Relaxed surfaces of ZnPt2Ru3O12 (Cmmm)

Miller indices refer to the conventional cell with roughly a = 6.4 Å, b = 6.4 Å, c = 9.4 Å. A slab's termination, or an adsorbate's site, needn't be the most stable one. Unless it was free, the lattice is the bulk crystal's, which may come from another functional.

A (100) slab (72 O, 12 Pt, 18 Ru and 6 Zn atoms), relaxed in r2SCAN:
108
Lattice="6.3733 0 0 0 18.6923 0 0 0 23.3234" pbc="T T F"
O 0 0 7.198
O 0 9.346 7.198
O 0 3.172 7.3
O 0 6.174 7.3
O 0 12.518 7.299
O 0 15.521 7.299
O 1.955 1.555 8.226
O 4.419 1.555 8.226
O 1.955 7.791 8.226
O 4.419 7.791 8.226
O 1.955 10.901 8.226
O 4.419 10.901 8.226
O 1.955 17.137 8.226
O 4.419 17.137 8.226
Ru 0 1.536 8.331
Ru 0 7.81 8.331
Ru 0 10.883 8.331
Ru 0 17.156 8.331
Ru 0 4.673 8.408
Ru 0 14.019 8.408
Zn 3.187 0 8.485
Pt 3.187 3.07 8.485
O 1.954 4.673 8.466
O 4.42 4.673 8.466
Pt 3.187 6.277 8.485
Zn 3.187 9.346 8.485
Pt 3.187 12.416 8.485
O 1.954 14.019 8.465
O 4.419 14.019 8.465
Pt 3.187 15.623 8.485
O 0 0 9.552
O 0 9.346 9.552
O 0 3.067 9.671
O 0 6.279 9.671
O 0 12.413 9.671
O 0 15.625 9.671
O 3.187 0 10.451
O 3.187 3.12 10.473
O 3.187 6.226 10.473
O 3.187 9.347 10.451
O 3.187 12.467 10.473
O 3.187 15.572 10.473
Zn 0 0 11.662
Ru 3.187 1.522 11.662
O 1.261 1.555 11.662
O 5.112 1.555 11.662
Pt 0 3.079 11.662
O 1.243 4.673 11.662
Ru 3.187 4.673 11.662
O 5.131 4.673 11.662
Pt 0 6.267 11.662
O 1.261 7.791 11.662
Ru 3.187 7.824 11.662
O 5.112 7.791 11.662
Zn 0 9.346 11.662
O 1.261 10.902 11.662
Ru 3.187 10.869 11.662
O 5.112 10.902 11.662
Pt 0 12.426 11.662
O 1.243 14.019 11.662
Ru 3.187 14.019 11.662
O 5.131 14.019 11.662
Pt 0 15.613 11.662
O 1.261 17.137 11.662
O 5.112 17.137 11.662
Ru 3.187 17.17 11.662
O 3.187 0 12.872
O 3.187 3.12 12.85
O 3.187 6.226 12.85
O 3.187 9.347 12.872
O 3.187 12.467 12.85
O 3.187 15.572 12.85
O 0 3.067 13.652
O 0 6.279 13.652
O 0 12.413 13.652
O 0 15.625 13.652
O 0 0 13.771
O 0 9.346 13.771
Zn 3.187 0 14.838
Pt 3.187 3.07 14.839
Pt 3.187 6.277 14.839
Zn 3.187 9.346 14.838
Pt 3.187 12.416 14.839
Pt 3.187 15.623 14.839
Ru 0 4.673 14.915
O 1.954 4.673 14.857
O 4.42 4.673 14.857
Ru 0 14.019 14.916
O 1.954 14.019 14.858
O 4.419 14.019 14.858
Ru 0 1.536 14.992
Ru 0 7.81 14.992
Ru 0 10.883 14.992
Ru 0 17.156 14.992
O 1.955 1.555 15.098
O 4.419 1.555 15.098
O 1.955 7.791 15.098
O 4.419 7.791 15.098
O 1.955 10.901 15.098
O 4.419 10.901 15.098
O 1.955 17.137 15.098
O 4.419 17.137 15.098
O 0 3.172 16.024
O 0 6.174 16.024
O 0 12.518 16.024
O 0 15.521 16.024
O 0 0 16.125
O 0 9.346 16.125

A (100) slab with H2O added as an adsorbate (2 H, 73 O, 12 Pt, 18 Ru and 6 Zn atoms, net moment 0.1 μB), relaxed in r2SCAN with the first 66 atoms held:
111
Lattice="6.3733 0 0 0 18.6923 0 0 0 23.3234" pbc="T T F"
O 0 0 5.948
O 0 9.346 5.948
O 0 3.172 6.05
O 0 6.174 6.05
O 0 12.518 6.049
O 0 15.521 6.049
O 1.955 1.555 6.976
O 4.419 1.555 6.976
O 1.955 7.791 6.976
O 4.419 7.791 6.976
O 1.955 10.901 6.976
O 4.419 10.901 6.976
O 1.955 17.137 6.976
O 4.419 17.137 6.976
Ru 0 1.536 7.081
Ru 0 7.81 7.081
Ru 0 10.883 7.081
Ru 0 17.156 7.081
Zn 3.187 0 7.235
Pt 3.187 3.07 7.235
Ru 0 4.673 7.158
O 1.954 4.673 7.216
O 4.42 4.673 7.216
Pt 3.187 6.277 7.235
Zn 3.187 9.346 7.235
Pt 3.187 12.416 7.235
Ru 0 14.019 7.158
O 1.954 14.019 7.215
O 4.419 14.019 7.215
Pt 3.187 15.623 7.235
O 0 0 8.302
O 0 9.346 8.302
O 0 3.067 8.421
O 0 6.279 8.421
O 0 12.413 8.421
O 0 15.625 8.421
O 3.187 0 9.201
O 3.187 3.12 9.223
O 3.187 6.226 9.223
O 3.187 9.347 9.201
O 3.187 12.467 9.223
O 3.187 15.572 9.223
Zn 0 0 10.412
Ru 3.187 1.522 10.412
O 1.261 1.555 10.412
O 5.112 1.555 10.412
Pt 0 3.079 10.412
O 1.243 4.673 10.412
Ru 3.187 4.673 10.412
O 5.131 4.673 10.412
Pt 0 6.267 10.412
O 1.261 7.791 10.412
Ru 3.187 7.824 10.412
O 5.112 7.791 10.412
Zn 0 9.346 10.412
O 1.261 10.902 10.412
Ru 3.187 10.869 10.412
O 5.112 10.902 10.412
Pt 0 12.426 10.412
O 1.243 14.019 10.412
Ru 3.187 14.019 10.412
O 5.131 14.019 10.412
Pt 0 15.613 10.412
O 1.261 17.137 10.412
O 5.112 17.137 10.412
Ru 3.187 17.17 10.412
O 3.18 -0.002 11.624
O 3.173 3.113 11.591
O 3.127 6.23 11.649
O 3.168 9.363 11.616
O 3.186 12.464 11.6
O 3.185 15.57 11.601
O 0.055 3.044 12.405
O 0.066 6.251 12.403
O 0.014 12.396 12.404
O 0.012 15.608 12.403
O 0.064 9.336 12.518
O 0.033 18.674 12.524
O 4.459 4.618 13.435
Pt 3.207 3.028 13.584
Pt 3.246 6.209 13.597
O 4.46 7.782 13.643
Zn 3.179 9.318 13.566
Pt 3.194 12.387 13.593
O 1.962 13.994 13.636
O 4.427 13.994 13.59
Pt 3.194 15.595 13.59
Zn 3.186 18.662 13.588
Ru 0.016 1.507 13.748
Ru 0.029 4.648 13.653
O 1.985 4.636 13.689
Ru 0.035 7.78 13.708
Ru 0.009 10.859 13.741
Ru 0.005 13.994 13.668
Ru 0.008 17.129 13.741
O 4.44 1.515 13.806
O 4.427 10.869 13.836
O 4.428 17.114 13.828
O 1.974 1.533 13.91
O 1.99 7.74 13.903
O 1.965 10.879 13.887
O 1.961 17.109 13.86
O 6.346 3.157 14.769
O 6.241 6.15 14.837
O 6.366 12.496 14.781
O 6.37 15.499 14.776
O 6.364 9.311 14.864
O 6.372 18.672 14.881
H 4.658 6.164 15.6
O 3.658 6.113 15.652
H 3.347 6.938 16.05

A (100) slab with NH3 added as an adsorbate (3 H, 1 N, 72 O, 12 Pt, 18 Ru and 6 Zn atoms, net moment 0.1 μB), relaxed in r2SCAN with the first 66 atoms held:
112
Lattice="6.3733 0 0 0 18.6923 0 0 0 23.3234" pbc="T T F"
O 0 0 5.948
O 0 9.346 5.948
O 0 3.172 6.05
O 0 6.174 6.05
O 0 12.518 6.049
O 0 15.521 6.049
O 1.955 1.555 6.976
O 4.419 1.555 6.976
O 1.955 7.791 6.976
O 4.419 7.791 6.976
O 1.955 10.901 6.976
O 4.419 10.901 6.976
O 1.955 17.137 6.976
O 4.419 17.137 6.976
Ru 0 1.536 7.081
Ru 0 7.81 7.081
Ru 0 10.883 7.081
Ru 0 17.156 7.081
Zn 3.187 0 7.235
Pt 3.187 3.07 7.235
Ru 0 4.673 7.158
O 1.954 4.673 7.216
O 4.42 4.673 7.216
Pt 3.187 6.277 7.235
Zn 3.187 9.346 7.235
Pt 3.187 12.416 7.235
Ru 0 14.019 7.158
O 1.954 14.019 7.215
O 4.419 14.019 7.215
Pt 3.187 15.623 7.235
O 0 0 8.302
O 0 9.346 8.302
O 0 3.067 8.421
O 0 6.279 8.421
O 0 12.413 8.421
O 0 15.625 8.421
O 3.187 0 9.201
O 3.187 3.12 9.223
O 3.187 6.226 9.223
O 3.187 9.347 9.201
O 3.187 12.467 9.223
O 3.187 15.572 9.223
Zn 0 0 10.412
Ru 3.187 1.522 10.412
O 1.261 1.555 10.412
O 5.112 1.555 10.412
Pt 0 3.079 10.412
O 1.243 4.673 10.412
Ru 3.187 4.673 10.412
O 5.131 4.673 10.412
Pt 0 6.267 10.412
O 1.261 7.791 10.412
Ru 3.187 7.824 10.412
O 5.112 7.791 10.412
Zn 0 9.346 10.412
O 1.261 10.902 10.412
Ru 3.187 10.869 10.412
O 5.112 10.902 10.412
Pt 0 12.426 10.412
O 1.243 14.019 10.412
Ru 3.187 14.019 10.412
O 5.131 14.019 10.412
Pt 0 15.613 10.412
O 1.261 17.137 10.412
O 5.112 17.137 10.412
Ru 3.187 17.17 10.412
O 3.19 -0.001 11.624
O 3.192 3.117 11.585
O 3.205 6.228 11.647
O 3.193 9.364 11.615
O 3.187 12.464 11.599
O 3.187 15.57 11.6
O 6.354 3.044 12.408
O 6.35 6.247 12.404
O 6.369 12.396 12.405
O 6.369 15.607 12.404
O 6.354 9.335 12.519
O 6.36 18.671 12.526
O 1.942 4.618 13.544
Pt 3.182 3.014 13.59
Pt 3.173 6.21 13.628
Zn 3.191 9.325 13.561
Pt 3.185 12.388 13.594
O 1.952 13.993 13.606
O 4.418 13.993 13.623
Pt 3.186 15.592 13.592
Zn 3.189 18.654 13.584
Ru 6.369 1.503 13.748
O 4.413 4.621 13.653
Ru 6.369 4.642 13.658
O 1.942 7.774 13.731
Ru 6.366 7.779 13.713
Ru 6.372 10.858 13.742
Ru 6.373 13.992 13.668
Ru 6.372 17.125 13.742
O 1.947 1.51 13.839
O 4.412 7.764 13.823
O 1.951 17.109 13.839
O 4.414 1.518 13.884
O 1.953 10.874 13.855
O 4.416 10.878 13.872
O 4.419 17.107 13.853
O 0.014 3.152 14.787
O 0.039 6.148 14.819
O 0.004 12.496 14.782
O 0.003 15.497 14.78
O 0.005 9.312 14.871
O 0.003 18.668 14.884
N 3.06 6.17 15.675
H 2.068 6.165 15.918
H 3.527 5.348 16.05
H 3.512 7.006 16.036
